Relaxed structures from a DFT study of a free-standing (001) film of 12 cation layers cut from rutile (P42/mnm) TiO2; bare

They can include metastable forms, forms that only their symmetry keeps from distorting, and reference structures, such as a clean host or a free molecule. Many lattices were held, and may come from another functional. Learned potentials proposed many of the starting structures, and made any amorphous part.

A film (24 O and 12 Ti atoms), relaxed in r2SCAN+rVV10:
36
Lattice="4.5839 0 0 0 4.5839 0 0 0 30.4" pbc="T T F"
O 1.304 1.318 6.977
O 3.269 3.283 6.977
Ti 4.578 0.008 7.351
Ti 2.286 2.3 8.177
O 3.656 0.931 8.552
O 0.917 3.67 8.552
O 1.377 1.39 9.97
O 3.198 3.211 9.971
Ti 4.581 0.011 10.217
Ti 2.289 2.302 11.296
O 3.674 0.915 11.515
O 0.901 3.687 11.515
O 1.383 1.396 12.958
O 3.191 3.204 12.956
Ti 4.577 0.007 13.137
Ti 2.285 2.298 14.306
O 3.677 0.912 14.477
O 0.899 3.69 14.477
O 1.387 1.399 15.925
O 3.192 3.205 15.925
Ti 4.581 0.009 16.096
Ti 2.291 2.303 17.265
O 3.677 0.914 17.445
O 0.901 3.69 17.444
O 1.384 1.396 18.887
O 3.195 3.208 18.886
Ti 4.581 0.01 19.106
Ti 2.289 2.302 20.184
O 3.671 0.921 20.431
O 0.909 3.683 20.431
O 1.368 1.38 21.849
O 3.213 3.225 21.849
Ti 4.583 0.01 22.226
Ti 2.291 2.302 23.051
O 3.6 0.993 23.423
O 0.982 3.611 23.423
